Relaxed surfaces of Cu2BeSnSe4 (I-42m)

Miller indices refer to the conventional cell with roughly a = 5.5 Å, c = 11.3 Å. A slab's termination, or an adsorbate's site, needn't be the most stable one. Unless it was free, the lattice is the bulk crystal's, which may come from another functional.

A (001) slab (3 Be, 6 Cu, 12 Se and 3 Sn atoms), relaxed in r2SCAN:
24
Lattice="5.5245 0 0 0 5.5245 0 0 0 31.1909" pbc="T T F"
Cu 0 2.762 8.23
Se 4.117 1.066 8.483
Se 1.408 4.458 8.483
Be 0 0 9.944
Sn 2.762 2.762 9.934
Se 1.231 1.255 11.4
Se 4.294 4.27 11.4
Cu 2.762 0 12.756
Cu 0 2.762 12.795
Se 3.997 1.518 14.158
Se 1.527 4.006 14.158
Sn 0 0 15.595
Be 2.762 2.762 15.595
Se 1.527 1.518 17.033
Se 3.997 4.006 17.033
Cu 2.762 0 18.435
Cu 0 2.762 18.396
Se 4.294 1.255 19.791
Se 1.231 4.27 19.791
Be 0 0 21.247
Sn 2.762 2.762 21.257
Se 1.408 1.066 22.708
Se 4.117 4.458 22.708
Cu 0 2.762 22.961

A (001) slab (3 Be, 6 Cu, 12 Se and 3 Sn atoms), relaxed in r2SCAN with the first 12 atoms held:
24
Lattice="5.5245 0 0 0 5.5245 0 0 0 29.8099" pbc="T T F"
Se 1.524 1.524 11.396
Se 4.001 4.001 11.396
Cu 2.762 0 12.777
Cu 0 2.762 12.777
Se 4.286 1.238 14.158
Se 1.238 4.286 14.158
Be 0 0 15.595
Sn 2.762 2.762 15.595
Se 1.238 1.238 17.033
Se 4.286 4.286 17.033
Cu 2.762 0 18.414
Cu 0 2.762 18.414
Cu 2.762 0 7.529
Cu 0 2.762 7.529
Se 3.85 1.674 8.4
Se 1.674 3.85 8.4
Sn 0 0 9.858
Be 2.762 2.762 10.076
Se 4.023 1.502 19.764
Se 1.502 4.023 19.764
Be 2.762 2.762 21.234
Sn 0 0 21.32
Se 1.527 1.527 22.632
Se 3.997 3.997 22.632

A (112) slab (4 Be, 8 Cu, 16 Se and 4 Sn atoms), relaxed in r2SCAN with the first 16 atoms held:
32
Lattice="6.8582 0 0 0 7.8128 0 0 0 24.8649" pbc="T T F"
Se 2.409 3.906 10.351
Se 5.677 1.751 10.485
Se 5.677 6.062 10.485
Se 2.179 0 10.683
Be 0 0 11.303
Cu 3.429 1.953 11.303
Sn 0 3.906 11.303
Cu 3.429 5.86 11.303
Se 0.184 0 13.562
Se 3.452 2.155 13.695
Se 3.452 5.658 13.695
Se 6.812 3.906 13.894
Sn 4.633 0 14.514
Cu 1.204 1.953 14.514
Be 4.633 3.906 14.514
Cu 1.204 5.86 14.514
Se 4.642 0 7.206
Se 1.08 2.133 7.21
Se 1.08 5.68 7.21
Se 4.362 3.906 7.433
Sn 2.232 0 8.045
Cu 5.641 2.021 8.022
Be 2.235 3.906 8.05
Cu 5.641 5.792 8.022
Se 4.733 3.906 16.729
Se 1.306 1.854 16.973
Se 1.306 5.959 16.973
Be 2.338 0 17.143
Cu 5.859 1.918 17.108
Cu 5.859 5.895 17.108
Se 4.532 0 17.173
Sn 2.552 3.906 18.274

A (110) slab (3 Be, 6 Cu, 12 Se and 3 Sn atoms), relaxed in r2SCAN with the first 8 atoms held:
24
Lattice="6.8582 0 0 -2.4081 6.4215 0 0 0 24.2479" pbc="T T F"
Be 0 0 11.046
Se -0.184 2.258 11.046
Sn 2.225 3.211 11.046
Se 2.271 5.801 11.046
Se -1.227 5.603 12.798
Cu 3.429 0 13
Cu -1.204 3.211 13
Se 3.407 2.392 13.202
Sn -2.213 6.286 6.898
Se -0.019 2.56 7.043
Se 2.046 5.54 7.043
Be 1.839 3.478 7.604
Se 3.379 2.411 8.863
Cu -1.179 3.228 9.025
Cu 1.014 6.392 9.025
Se -1.246 5.616 9.33
Se 0.07 2.554 14.938
Se 2.083 5.46 14.938
Sn -2.353 6.383 14.999
Be 2.275 3.176 15.066
Cu 3.145 0.291 16.388
Cu 5.282 3.375 16.388
Se 3.193 2.54 16.912
Se -1.208 5.59 17.11

A (111) slab (6 Be, 12 Cu, 24 Se and 6 Sn atoms), relaxed in r2SCAN with the first 19 atoms held:
48
Lattice="7.8128 0 0 -3.9064 11.9315 0 0 0 25.0734" pbc="T T F"
Be 0 6.605 10.551
Sn 3.906 6.605 10.551
Se 3.906 2.064 10.831
Se 0 1.932 11.213
Cu 1.953 3.303 11.474
Cu 5.86 3.303 11.474
Se -2.155 10.573 11.926
Se 2.155 10.573 11.926
Be 0 0 12.397
Sn 3.906 0 12.397
Se 0 7.39 12.677
Se 3.906 7.258 13.058
Cu -1.953 8.629 13.32
Cu 1.953 8.629 13.32
Se 2.155 3.968 13.772
Se 5.658 3.968 13.772
Sn 0 5.326 14.242
Be 3.906 5.326 14.242
Se 0 0.785 14.522
Se 0 3.205 7.217
Se 3.906 2.886 7.275
Cu 2.042 3.919 8.158
Cu 5.771 3.919 8.158
Se -1.771 11.746 8.192
Se 1.771 11.746 8.192
Sn 0 1.128 8.703
Be 3.906 1.177 8.65
Se 3.906 8.626 9.03
Se 0 8.409 9.347
Cu -1.894 9.788 9.605
Cu 1.894 9.788 9.605
Se 1.762 5.245 10.08
Se 6.051 5.245 10.08
Se 3.906 0.647 14.929
Cu 1.919 2.034 15.263
Cu 5.894 2.034 15.263
Be 0 10.456 15.533
Se -1.855 9.392 15.659
Se 1.855 9.392 15.659
Se 3.906 5.987 16.35
Cu -1.905 7.183 16.392
Cu 1.905 7.183 16.392
Sn 3.906 11.027 16.592
Se 0 5.861 16.819
Be 0 3.66 17.369
Se 1.832 2.575 17.589
Se 5.98 2.575 17.589
Sn 3.906 4.141 18.355
